Relaxed point defects in FeP4 (P21/c)

Each is one defect in a periodic cell, named by the atoms that it adds and removes. Nearby atoms may have rearranged, and its site needn't be the most stable one. Unless it was free, the lattice is the bulk crystal's, which may come from another functional.

Fe in place of one P atom (Fe25P95, charge +3, atomic moments summing to 2.1 μB), loosely relaxed in r2SCAN:
120
Lattice="7.8293 0 6.8511 10.6312 0 -6.8582 0 13.6413 0" pbc="T T T"
Fe 9.805 9.109 -6.022
P 10.094 3.741 -5.939
P 11.571 12.076 -5.531
P 9.39 0.711 -5.145
P 11.181 7.521 -5.127
P 8.986 5.265 -4.767
P 8.543 8.281 -4.411
P 13.146 8.267 -4.434
P 10.461 10.565 -4.345
Fe 10.751 2.302 -4.248
P 12.925 12.84 -3.928
P 8.342 12.879 -3.889
P 12.238 3.809 -3.656
P 7.657 3.841 -3.619
Fe 5.297 6.827 -3.408
Fe 9.917 6.801 -3.402
Fe 14.54 6.795 -3.423
P 7.625 9.814 -3.175
P 12.222 9.795 -3.206
P 11.547 0.743 -2.965
P 6.942 0.762 -2.93
Fe 4.522 11.346 -2.611
Fe 13.713 11.314 -2.608
P 14.006 3.044 -2.501
P 4.767 3.056 -2.521
P 9.419 3.07 -2.484
Fe 9.122 11.369 -2.541
P 11.344 5.318 -2.39
P 6.694 5.364 -2.416
P 6.261 8.373 -2.069
P 10.871 8.362 -2.07
P 15.488 8.353 -2.086
P 4.029 6.077 -1.727
P 8.657 6.108 -1.715
P 13.287 6.103 -1.708
P 5.886 12.93 -1.687
P 10.496 12.943 -1.665
P 15.125 12.859 -1.722
P 13.003 1.406 -1.421
P 3.641 1.531 -1.376
P 8.278 1.596 -1.332
P 17.079 12.148 -1.005
P 3.214 12.166 -1.018
P 7.858 12.228 -0.953
P 12.463 12.172 -0.983
P 5.15 9.903 -0.92
P 9.763 9.894 -0.898
P 14.373 9.876 -0.921
Fe 5.406 4.502 -0.832
Fe 9.988 4.524 -0.768
Fe 14.589 4.469 -0.782
Fe 12.006 3.316 -0.615
P 2.995 7.569 -0.492
P 7.618 7.59 -0.464
P 12.235 7.582 -0.462
P 16.852 7.568 -0.484
P 2.3 2.973 -0.231
P 6.882 3.005 -0.237
P 16.163 2.958 -0.233
Fe 4.587 13.638 -0.017
Fe 13.887 13.624 -0.011
Fe 9.293 0.215 0.124
P 2.292 10.635 0.207
P 16.15 10.628 0.221
P 6.92 10.669 0.245
P 11.529 10.662 0.238
P 1.586 6.041 0.473
P 6.194 6.054 0.478
P 10.823 6.059 0.51
P 15.43 6.062 0.501
P 10.869 1.742 0.748
Fe 3.789 9.12 0.817
Fe 8.411 9.142 0.83
Fe 13.026 9.134 0.834
P 4.058 3.741 0.916
P 8.642 3.767 0.88
P 1.375 1.449 0.991
P 15.263 1.442 1.003
P 5.938 1.466 0.963
P 13.438 3.806 1.066
P 5.522 12.087 1.342
P 10.208 12.139 1.373
P 14.819 12.079 1.354
P 3.326 0.709 1.704
P 7.844 0.716 1.704
P 12.641 0.784 1.663
P 5.162 7.539 1.72
P 9.781 7.555 1.733
P 14.394 7.552 1.743
P 2.957 5.268 2.081
P 7.553 5.274 2.088
P 12.202 5.309 2.114
Fe 9.359 2.191 2.38
P 7.129 8.278 2.424
P 11.747 8.296 2.435
P 4.429 10.55 2.505
P 9.064 10.586 2.502
P 13.693 10.568 2.514
Fe 4.711 2.294 2.589
Fe 14.004 2.331 2.612
P 11.583 12.91 2.921
P 6.885 12.834 2.956
P 10.839 3.807 3.145
P 6.209 3.803 3.193
Fe 8.512 6.801 3.419
P 6.205 9.797 3.645
P 10.831 9.823 3.649
P 10.137 0.722 3.848
P 5.503 0.738 3.9
Fe 7.706 11.311 4.238
P 7.986 3.033 4.317
P 5.291 5.327 4.448
P 9.899 5.324 4.4
P 9.466 8.358 4.759
P 7.258 6.074 5.139
P 9.085 12.896 5.12
P 6.887 1.502 5.491
P 8.351 9.866 5.925
Fe 8.64 4.476 6.008
Fe 7.825 13.626 6.841

Fe in place of one P atom (Fe25P95, charge +5, atomic moments summing to 2.2 μB), loosely relaxed in r2SCAN:
120
Lattice="7.8293 0 6.8511 10.6312 0 -6.8582 0 13.6413 0" pbc="T T T"
P 10.108 3.764 -6.019
Fe 9.781 9.13 -6.044
P 11.526 12.065 -5.51
P 9.368 0.713 -5.173
P 11.177 7.562 -5.155
P 8.997 5.284 -4.794
P 8.524 8.271 -4.429
P 13.135 8.293 -4.436
Fe 10.741 2.296 -4.303
P 10.419 10.549 -4.343
P 8.313 12.856 -3.903
P 12.863 12.854 -3.92
P 7.665 3.825 -3.663
P 12.245 3.823 -3.701
Fe 14.514 6.811 -3.457
Fe 5.341 6.83 -3.412
Fe 9.937 6.811 -3.448
P 7.603 9.807 -3.202
P 12.196 9.802 -3.21
P 11.494 0.743 -2.95
P 6.942 0.774 -2.933
P 13.992 3.029 -2.555
Fe 9.081 11.321 -2.598
Fe 13.685 11.333 -2.631
P 4.856 3.088 -2.516
P 9.42 3.077 -2.503
Fe 4.502 11.364 -2.529
P 11.323 5.343 -2.445
P 6.756 5.372 -2.437
P 6.285 8.376 -2.064
P 10.859 8.355 -2.082
P 15.428 8.367 -2.079
P 15.028 12.914 -1.754
P 4.153 6.13 -1.682
P 8.706 6.098 -1.715
P 13.269 6.083 -1.729
P 5.879 12.942 -1.651
P 10.461 12.896 -1.701
P 8.336 1.533 -1.353
P 12.886 1.52 -1.37
P 3.696 1.619 -1.347
P 16.908 12.128 -1.016
P 7.848 12.184 -0.956
P 12.426 12.176 -1.004
Fe 14.666 4.475 -0.869
P 5.167 9.895 -0.886
P 9.746 9.88 -0.91
P 14.308 9.883 -0.924
P 3.277 12.218 -0.921
Fe 5.482 4.52 -0.825
Fe 10.08 4.502 -0.823
P 3.051 7.607 -0.454
P 7.654 7.584 -0.464
P 12.218 7.576 -0.478
P 16.775 7.599 -0.477
P 2.258 3.016 -0.28
P 7.02 3.029 -0.267
P 16.167 2.98 -0.276
P 11.573 2.99 -0.234
Fe 13.838 0.002 -0.024
Fe 9.253 13.639 0.018
Fe 4.629 0.175 0.165
P 11.51 10.643 0.228
P 16.068 10.614 0.24
P 2.32 10.667 0.27
P 6.915 10.663 0.262
P 1.598 6.113 0.436
P 10.841 6.047 0.498
P 15.416 6.041 0.473
P 6.255 6.07 0.493
P 4.062 3.771 0.834
Fe 12.99 9.128 0.829
Fe 1.138 1.503 0.855
P 8.762 3.75 0.913
P 13.349 3.736 0.903
Fe 3.819 9.148 0.852
Fe 8.41 9.11 0.902
P 6.188 1.495 0.969
P 10.662 1.456 0.989
P 15.247 1.462 0.965
P 14.755 12.097 1.346
P 5.583 12.113 1.42
P 10.191 12.101 1.365
P 3.079 0.797 1.645
P 8.06 0.721 1.742
P 12.616 0.729 1.707
P 5.189 7.541 1.745
P 14.387 7.547 1.717
P 9.783 7.524 1.776
P 2.949 5.271 2.032
P 7.604 5.229 2.069
P 12.254 5.283 2.064
Fe 4.69 2.177 2.399
P 7.155 8.26 2.489
P 11.753 8.284 2.466
P 4.45 10.576 2.542
P 9.076 10.583 2.543
P 13.657 10.571 2.522
Fe 9.399 2.324 2.606
Fe 14.005 2.31 2.596
P 6.957 12.897 2.979
P 11.575 12.887 2.961
P 6.198 3.796 3.117
P 10.943 3.808 3.158
Fe 8.554 6.673 3.579
P 6.22 9.803 3.714
P 10.828 9.815 3.693
P 5.486 0.719 3.847
P 10.203 0.792 3.906
P 7.986 3.072 4.259
P 5.221 5.317 4.349
P 10.121 5.346 4.396
Fe 7.732 11.404 4.361
P 9.493 8.372 4.834
P 7.096 6.109 5.117
P 9.193 12.966 5.168
P 6.855 1.542 5.435
Fe 8.618 4.669 5.825
P 8.367 9.9 5.986
Fe 7.731 13.533 6.744

Fe in place of one P atom (Fe25P95, charge -1, atomic moments summing to 2.1 μB), loosely relaxed in r2SCAN:
120
Lattice="7.8293 0 6.8511 10.6312 0 -6.8582 0 13.6413 0" pbc="T T T"
Fe 9.815 9.12 -6.048
P 10.092 3.744 -5.926
P 11.59 12.089 -5.542
P 9.385 0.724 -5.146
P 11.191 7.536 -5.135
P 8.975 5.263 -4.764
P 8.543 8.281 -4.437
P 13.159 8.282 -4.442
P 10.472 10.567 -4.371
Fe 10.767 2.307 -4.246
P 8.34 12.873 -3.912
P 12.946 12.858 -3.944
P 7.64 3.829 -3.624
P 12.25 3.805 -3.629
Fe 5.302 6.841 -3.412
Fe 9.922 6.813 -3.426
P 7.623 9.813 -3.213
P 12.236 9.806 -3.222
P 11.594 0.734 -2.965
P 6.924 0.765 -2.958
Fe 9.126 11.325 -2.615
Fe 13.738 11.318 -2.632
Fe 4.504 11.353 -2.635
P 14.029 3.016 -2.514
P 4.785 3.078 -2.509
P 9.421 3.07 -2.449
P 11.324 5.325 -2.382
P 6.695 5.374 -2.429
P 6.254 8.384 -2.09
P 10.88 8.358 -2.089
P 15.497 8.365 -2.097
P 4.05 6.102 -1.714
P 8.642 6.121 -1.721
P 13.289 6.093 -1.719
P 5.892 12.916 -1.723
P 10.515 12.921 -1.731
P 15.128 12.893 -1.724
P 3.675 1.547 -1.36
P 12.963 1.465 -1.358
P 8.285 1.541 -1.348
P 3.23 12.191 -1.028
P 7.86 12.191 -1.009
P 12.475 12.171 -1.018
P 17.086 12.168 -1.027
P 5.147 9.913 -0.945
P 9.771 9.892 -0.934
P 14.386 9.887 -0.939
Fe 5.428 4.518 -0.818
Fe 14.625 4.485 -0.819
Fe 9.949 4.576 -0.752
Fe 11.767 3.232 -0.533
P 3.009 7.591 -0.488
P 7.614 7.601 -0.492
P 12.239 7.572 -0.477
P 16.849 7.571 -0.489
P 2.318 2.989 -0.221
P 6.93 2.998 -0.221
P 16.149 2.971 -0.223
Fe 4.627 0.003 -0.018
Fe 9.244 0.037 -0.041
Fe 13.897 13.596 -0.007
P 16.159 10.647 0.207
P 2.303 10.654 0.19
P 6.924 10.664 0.202
P 11.538 10.662 0.206
P 10.825 6.05 0.511
P 15.422 6.041 0.49
P 1.602 6.054 0.487
P 6.213 6.065 0.481
P 10.665 1.687 0.805
Fe 3.797 9.141 0.807
Fe 8.413 9.144 0.808
Fe 13.032 9.132 0.809
P 4.086 3.752 0.927
P 8.688 3.774 0.932
P 15.241 1.445 1.002
P 1.397 1.459 0.997
P 6.021 1.464 0.988
P 13.303 3.737 0.971
P 5.573 12.109 1.326
P 10.189 12.147 1.31
P 14.805 12.096 1.334
P 12.572 0.803 1.62
P 3.366 0.722 1.691
P 8.006 0.752 1.68
P 14.397 7.546 1.724
P 5.172 7.555 1.713
P 9.793 7.56 1.722
P 2.965 5.271 2.095
P 7.564 5.284 2.094
P 12.209 5.303 2.11
P 7.143 8.291 2.415
P 11.754 8.301 2.421
P 4.456 10.577 2.485
P 9.075 10.599 2.47
P 13.69 10.577 2.49
Fe 4.751 2.312 2.589
Fe 13.984 2.33 2.602
Fe 9.359 2.352 2.584
P 6.951 12.891 2.923
P 11.558 12.937 2.888
P 6.226 3.827 3.212
P 10.846 3.851 3.2
Fe 3.917 6.818 3.428
Fe 8.525 6.828 3.427
P 6.222 9.818 3.63
P 10.833 9.838 3.621
P 5.533 0.759 3.894
P 10.143 0.785 3.866
Fe 7.723 11.332 4.224
P 8.005 3.068 4.344
P 5.293 5.342 4.441
P 9.917 5.361 4.434
P 9.48 8.375 4.75
P 7.263 6.088 5.137
P 9.101 12.93 5.119
P 6.888 1.541 5.504
P 8.365 9.887 5.907
Fe 8.645 4.508 6.039
Fe 7.835 0 6.841

Fe in place of one P atom (Fe25P95, charge -3), relaxed in r2SCAN:
120
Lattice="7.8293 0 6.8511 10.6312 0 -6.8582 0 13.6413 0" pbc="T T T"
Fe 9.807 9.126 -6.048
P 10.099 3.745 -5.914
P 11.581 12.096 -5.521
P 9.375 0.731 -5.136
P 11.189 7.539 -5.14
P 8.977 5.264 -4.757
P 8.536 8.277 -4.435
P 13.154 8.279 -4.438
P 10.464 10.565 -4.364
Fe 10.765 2.308 -4.239
P 8.332 12.874 -3.906
P 12.937 12.878 -3.917
P 7.635 3.824 -3.636
P 12.253 3.806 -3.601
Fe 5.304 6.833 -3.417
Fe 9.93 6.827 -3.435
P 7.613 9.806 -3.214
P 12.23 9.803 -3.217
P 6.924 0.76 -2.942
P 11.588 0.76 -2.924
Fe 4.488 11.325 -2.611
Fe 9.115 11.315 -2.615
Fe 13.728 11.317 -2.625
P 14.02 3.021 -2.489
P 4.794 3.068 -2.512
P 9.449 3.074 -2.435
P 11.308 5.329 -2.381
P 6.699 5.369 -2.437
P 10.878 8.349 -2.086
P 6.243 8.379 -2.089
P 15.493 8.36 -2.091
P 4.057 6.086 -1.721
P 8.635 6.125 -1.722
P 13.293 6.075 -1.717
P 5.884 12.903 -1.712
P 10.502 12.917 -1.721
P 15.104 12.911 -1.711
P 3.68 1.542 -1.355
P 8.304 1.528 -1.338
P 12.859 1.593 -1.238
P 3.222 12.18 -1.013
P 7.848 12.172 -1.003
P 12.466 12.184 -1.01
P 17.069 12.175 -1.016
P 5.139 9.898 -0.937
P 9.767 9.884 -0.932
P 14.378 9.886 -0.934
Fe 5.44 4.507 -0.815
Fe 14.686 4.505 -0.83
Fe 9.947 4.601 -0.807
P 3.012 7.574 -0.488
P 7.61 7.593 -0.503
P 12.241 7.558 -0.479
P 16.851 7.567 -0.488
Fe 11.535 3.059 -0.379
P 2.321 2.982 -0.213
P 6.955 2.987 -0.217
P 16.151 2.984 -0.207
Fe 0 13.637 0
Fe 4.619 13.634 -0.003
Fe 9.229 13.633 -0.006
Fe 13.875 13.6 0.006
P 2.295 10.653 0.205
P 6.915 10.65 0.206
P 11.533 10.658 0.206
P 16.145 10.651 0.212
P 10.83 6.025 0.499
P 15.431 6.032 0.493
P 1.607 6.05 0.494
P 6.225 6.056 0.481
P 13.213 3.652 0.84
Fe 3.788 9.132 0.81
Fe 8.402 9.133 0.809
Fe 13.02 9.129 0.808
P 10.67 1.588 0.867
P 4.091 3.748 0.929
P 8.745 3.754 0.914
P 1.394 1.46 1.01
P 6.026 1.459 0.994
P 15.231 1.451 1.005
P 5.568 12.102 1.336
P 10.191 12.127 1.33
P 14.785 12.102 1.345
P 3.364 0.727 1.705
P 8.005 0.74 1.7
P 12.573 0.752 1.678
P 5.173 7.543 1.713
P 9.794 7.543 1.708
P 14.396 7.541 1.717
P 2.967 5.26 2.1
P 7.592 5.26 2.081
P 12.226 5.26 2.081
P 7.142 8.279 2.417
P 11.747 8.281 2.419
P 4.449 10.571 2.491
P 9.07 10.582 2.48
P 13.68 10.57 2.496
Fe 4.756 2.308 2.6
Fe 9.354 2.324 2.609
Fe 13.987 2.301 2.622
P 6.939 12.888 2.935
P 11.564 12.893 2.924
P 6.235 3.83 3.213
P 10.853 3.834 3.196
Fe 3.917 6.824 3.426
Fe 8.531 6.821 3.427
P 6.216 9.808 3.633
P 10.828 9.816 3.629
P 5.522 0.762 3.91
P 10.145 0.767 3.883
Fe 7.71 11.326 4.235
P 8.006 3.062 4.354
P 5.306 5.35 4.43
P 9.923 5.348 4.427
P 9.477 8.362 4.757
P 7.271 6.086 5.135
P 9.094 12.921 5.134
P 6.88 1.547 5.517
P 8.36 9.884 5.915
Fe 8.656 4.506 6.044

Fe in place of one P atom (Fe25P95, charge +2, atomic moments summing to 3.1 μB), loosely relaxed in r2SCAN:
120
Lattice="7.8293 0 6.8511 10.6312 0 -6.8582 0 13.6413 0" pbc="T T T"
Fe 9.8 9.108 -6.032
P 10.095 3.738 -5.93
P 11.572 12.081 -5.529
P 9.389 0.714 -5.143
P 11.183 7.528 -5.129
P 8.982 5.259 -4.764
P 8.542 8.27 -4.42
P 13.149 8.271 -4.435
P 10.461 10.559 -4.358
Fe 10.76 2.299 -4.241
P 12.938 12.846 -3.93
P 8.338 12.87 -3.903
P 12.243 3.81 -3.65
P 7.656 3.832 -3.614
Fe 5.307 6.821 -3.41
Fe 9.924 6.794 -3.408
Fe 14.54 6.801 -3.423
P 7.616 9.802 -3.196
P 12.223 9.796 -3.214
P 11.544 0.728 -2.963
P 6.936 0.754 -2.939
Fe 4.511 11.348 -2.626
Fe 9.11 11.334 -2.585
Fe 13.716 11.312 -2.615
P 13.996 3.035 -2.491
P 4.779 3.062 -2.505
P 9.42 3.058 -2.476
P 11.339 5.312 -2.386
P 6.7 5.359 -2.411
P 6.257 8.37 -2.074
P 10.871 8.358 -2.079
P 15.487 8.357 -2.089
P 4.041 6.085 -1.714
P 8.66 6.108 -1.715
P 13.286 6.098 -1.711
P 5.883 12.921 -1.701
P 10.492 12.911 -1.7
P 15.123 12.866 -1.721
P 12.973 1.416 -1.395
P 3.654 1.536 -1.364
P 8.276 1.569 -1.339
P 3.218 12.178 -1.023
P 7.857 12.204 -0.984
P 12.462 12.165 -0.999
P 17.078 12.154 -1.008
P 5.146 9.904 -0.931
P 9.757 9.886 -0.916
P 14.369 9.875 -0.927
Fe 5.42 4.506 -0.819
Fe 9.997 4.511 -0.759
Fe 14.584 4.466 -0.785
Fe 11.986 3.302 -0.586
P 3.001 7.578 -0.491
P 7.616 7.588 -0.469
P 12.23 7.574 -0.471
P 16.846 7.565 -0.488
P 2.308 2.976 -0.221
P 6.9 2.996 -0.224
P 16.157 2.959 -0.222
Fe 9.265 0.124 0.036
Fe 4.602 13.639 -0.012
Fe 13.883 13.619 -0.01
P 2.293 10.646 0.201
P 16.146 10.632 0.212
P 6.917 10.667 0.228
P 11.524 10.656 0.221
P 1.595 6.05 0.486
P 6.196 6.058 0.487
P 10.823 6.056 0.519
P 15.426 6.052 0.501
P 10.808 1.736 0.764
Fe 3.786 9.13 0.812
Fe 8.404 9.139 0.821
Fe 13.017 9.124 0.825
P 4.07 3.738 0.924
P 8.649 3.768 0.911
P 1.382 1.449 0.994
P 15.256 1.437 1.007
P 5.976 1.457 0.981
P 13.412 3.796 1.068
P 5.541 12.093 1.339
P 10.197 12.139 1.342
P 14.81 12.078 1.346
P 3.339 0.714 1.704
P 7.912 0.73 1.707
P 12.62 0.791 1.652
P 5.161 7.548 1.719
P 14.392 7.549 1.735
P 9.776 7.557 1.735
P 2.966 5.266 2.085
P 7.552 5.282 2.096
P 12.193 5.306 2.124
P 7.13 8.282 2.425
P 11.747 8.29 2.436
Fe 9.356 2.278 2.483
P 4.436 10.559 2.499
P 9.061 10.59 2.488
P 13.684 10.565 2.501
Fe 4.726 2.292 2.595
Fe 14.001 2.327 2.615
P 6.91 12.858 2.943
P 11.563 12.923 2.903
P 6.216 3.808 3.21
P 10.842 3.826 3.188
Fe 8.511 6.811 3.43
P 6.206 9.803 3.641
P 10.825 9.828 3.635
P 5.512 0.737 3.904
P 10.138 0.749 3.86
Fe 7.703 11.319 4.233
P 7.994 3.054 4.347
P 9.906 5.344 4.425
P 5.287 5.332 4.45
P 9.467 8.367 4.761
P 7.258 6.071 5.148
P 9.086 12.907 5.119
P 6.886 1.514 5.498
P 8.351 9.877 5.921
Fe 8.646 4.491 6.034
Fe 7.826 13.63 6.843

Fe in place of one P atom (Fe25P95, charge +4, atomic moments summing to 3.3 μB), loosely relaxed in r2SCAN:
120
Lattice="7.8293 0 6.8511 10.6312 0 -6.8582 0 13.6413 0" pbc="T T T"
P 10.11 3.744 -5.981
Fe 9.789 9.125 -6.046
P 11.531 12.064 -5.51
P 9.364 0.715 -5.166
P 11.181 7.55 -5.152
P 8.995 5.277 -4.788
P 8.526 8.271 -4.433
P 13.141 8.285 -4.438
Fe 10.733 2.287 -4.284
P 10.424 10.546 -4.347
P 12.867 12.844 -3.912
P 8.311 12.857 -3.904
P 7.656 3.832 -3.657
P 12.248 3.819 -3.695
Fe 5.331 6.83 -3.419
Fe 9.935 6.811 -3.445
P 7.604 9.806 -3.206
P 12.2 9.796 -3.215
P 11.5 0.739 -2.943
P 6.937 0.781 -2.933
Fe 9.084 11.323 -2.601
Fe 13.687 11.326 -2.631
P 13.999 3.032 -2.545
P 4.835 3.095 -2.51
P 9.414 3.08 -2.499
Fe 4.503 11.37 -2.54
P 11.328 5.345 -2.445
P 6.742 5.375 -2.434
P 6.274 8.375 -2.073
P 10.863 8.356 -2.085
P 15.451 8.36 -2.084
P 15.028 12.908 -1.75
P 4.116 6.119 -1.698
P 8.697 6.101 -1.717
P 13.281 6.081 -1.734
P 5.878 12.946 -1.657
P 10.465 12.895 -1.699
P 8.329 1.54 -1.35
P 12.89 1.522 -1.364
P 3.693 1.615 -1.336
P 16.913 12.125 -1.016
P 7.846 12.19 -0.964
P 12.43 12.172 -1.003
Fe 14.675 4.477 -0.864
P 5.159 9.897 -0.896
P 9.747 9.885 -0.916
P 14.32 9.874 -0.93
P 3.277 12.217 -0.927
Fe 5.473 4.522 -0.825
Fe 10.078 4.507 -0.824
P 3.037 7.598 -0.468
P 7.647 7.593 -0.476
P 12.229 7.575 -0.487
P 16.806 7.58 -0.487
P 7.014 3.037 -0.261
P 16.17 2.977 -0.258
P 2.259 2.983 -0.237
P 11.57 2.996 -0.23
Fe 9.252 0.001 0.015
Fe 13.836 0 -0.02
Fe 4.634 0.169 0.165
P 11.513 10.642 0.223
P 16.074 10.607 0.236
P 6.91 10.669 0.247
P 2.317 10.665 0.26
P 15.428 6.042 0.47
P 1.601 6.087 0.451
P 6.244 6.077 0.486
P 10.841 6.061 0.49
P 4.067 3.759 0.847
Fe 3.81 9.146 0.84
Fe 12.997 9.128 0.822
Fe 1.155 1.464 0.899
P 13.34 3.745 0.91
P 8.757 3.762 0.919
Fe 8.404 9.139 0.864
P 6.189 1.496 0.973
P 10.658 1.463 0.992
P 15.239 1.461 0.969
P 14.758 12.095 1.343
P 5.582 12.114 1.414
P 10.192 12.105 1.359
P 8.06 0.723 1.744
P 12.613 0.735 1.708
P 3.098 0.781 1.664
P 9.783 7.548 1.743
P 14.39 7.543 1.712
P 5.186 7.553 1.733
P 2.965 5.266 2.044
P 7.602 5.257 2.066
P 12.235 5.288 2.069
Fe 4.699 2.173 2.411
P 11.75 8.291 2.449
P 7.154 8.281 2.459
P 4.447 10.576 2.534
P 9.074 10.587 2.527
P 13.66 10.571 2.515
Fe 9.395 2.323 2.61
Fe 13.998 2.315 2.601
P 6.956 12.896 2.976
P 11.572 12.892 2.957
P 6.213 3.805 3.133
P 10.911 3.829 3.179
Fe 3.898 6.811 3.405
Fe 8.543 6.753 3.498
P 6.22 9.806 3.694
P 10.829 9.821 3.68
P 5.488 0.716 3.856
P 10.201 0.796 3.91
P 7.993 3.062 4.285
P 5.256 5.326 4.369
P 10.043 5.357 4.408
Fe 7.73 11.403 4.353
P 9.486 8.375 4.805
P 7.165 6.096 5.121
P 9.189 12.966 5.167
P 6.852 1.534 5.444
Fe 8.629 4.583 5.916
P 8.369 9.897 5.973
Fe 7.731 13.531 6.751

Fe in place of one P atom (Fe25P95, charge -2, atomic moments summing to 1.2 μB), relaxed in r2SCAN:
120
Lattice="7.8293 0 6.8511 10.6312 0 -6.8582 0 13.6413 0" pbc="T T T"
Fe 9.816 9.127 -6.051
P 10.095 3.747 -5.924
P 11.586 12.099 -5.535
P 9.38 0.731 -5.145
P 11.192 7.539 -5.14
P 8.976 5.265 -4.763
P 8.542 8.282 -4.44
P 13.159 8.283 -4.444
P 10.47 10.569 -4.37
Fe 10.766 2.311 -4.249
P 8.338 12.875 -3.914
P 12.943 12.875 -3.932
P 7.641 3.825 -3.629
P 12.252 3.805 -3.619
Fe 5.304 6.841 -3.414
Fe 9.927 6.821 -3.432
P 7.621 9.813 -3.218
P 12.236 9.808 -3.224
P 6.928 0.765 -2.954
P 11.589 0.755 -2.946
Fe 4.5 11.344 -2.629
Fe 9.124 11.324 -2.618
Fe 13.736 11.322 -2.633
P 14.025 3.014 -2.515
P 4.793 3.074 -2.512
P 9.432 3.075 -2.447
P 11.316 5.32 -2.385
P 6.7 5.375 -2.435
P 6.251 8.385 -2.094
P 10.881 8.354 -2.091
P 15.495 8.364 -2.099
P 4.056 6.1 -1.718
P 8.642 6.126 -1.723
P 13.289 6.084 -1.726
P 5.892 12.913 -1.721
P 10.512 12.923 -1.73
P 15.119 12.907 -1.72
P 3.678 1.547 -1.36
P 8.298 1.538 -1.347
P 12.915 1.541 -1.304
P 3.229 12.189 -1.026
P 7.86 12.189 -1.008
P 12.473 12.179 -1.018
P 17.08 12.173 -1.027
P 5.147 9.91 -0.946
P 9.772 9.891 -0.938
P 14.384 9.89 -0.941
Fe 5.436 4.516 -0.82
Fe 14.648 4.496 -0.83
Fe 9.944 4.572 -0.778
Fe 11.696 3.202 -0.464
P 3.011 7.588 -0.49
P 7.616 7.601 -0.502
P 12.24 7.562 -0.481
P 16.849 7.573 -0.49
P 2.32 2.99 -0.222
P 6.942 2.995 -0.221
P 16.148 2.982 -0.22
Fe 4.625 0 -0.014
Fe 9.244 0.027 -0.033
Fe 13.884 13.603 -0.008
P 2.302 10.659 0.196
P 6.924 10.661 0.2
P 11.538 10.662 0.202
P 16.153 10.651 0.207
P 10.83 6.023 0.502
P 15.426 6.035 0.486
P 1.605 6.055 0.485
P 6.221 6.064 0.477
P 10.683 1.682 0.82
Fe 3.796 9.141 0.805
Fe 8.412 9.141 0.805
Fe 13.031 9.13 0.805
P 13.274 3.702 0.94
P 4.091 3.754 0.923
P 8.71 3.763 0.925
P 1.397 1.463 0.998
P 6.025 1.463 0.987
P 15.236 1.45 0.997
P 5.574 12.109 1.327
P 10.192 12.144 1.312
P 14.794 12.105 1.333
P 12.571 0.793 1.638
P 3.366 0.729 1.695
P 8.011 0.751 1.684
P 9.797 7.548 1.712
P 14.398 7.543 1.718
P 5.175 7.553 1.708
P 2.966 5.268 2.089
P 7.577 5.277 2.085
P 12.219 5.287 2.101
P 7.145 8.289 2.412
P 11.753 8.292 2.415
P 4.456 10.578 2.485
P 9.076 10.594 2.469
P 13.688 10.577 2.487
Fe 4.758 2.316 2.591
Fe 9.36 2.346 2.593
Fe 13.992 2.321 2.61
P 6.95 12.893 2.924
P 11.564 12.924 2.896
P 6.23 3.832 3.21
P 10.851 3.847 3.199
Fe 3.919 6.822 3.421
Fe 8.528 6.828 3.425
P 6.222 9.816 3.629
P 10.834 9.832 3.619
P 5.53 0.764 3.896
P 10.147 0.781 3.867
Fe 7.721 11.333 4.225
P 8.007 3.068 4.345
P 5.298 5.348 4.436
P 9.922 5.359 4.431
P 9.481 8.374 4.75
P 7.266 6.092 5.133
P 9.101 12.931 5.122
P 6.884 1.548 5.507
P 8.366 9.89 5.907
Fe 8.648 4.51 6.037
Fe 7.832 0.002 6.841
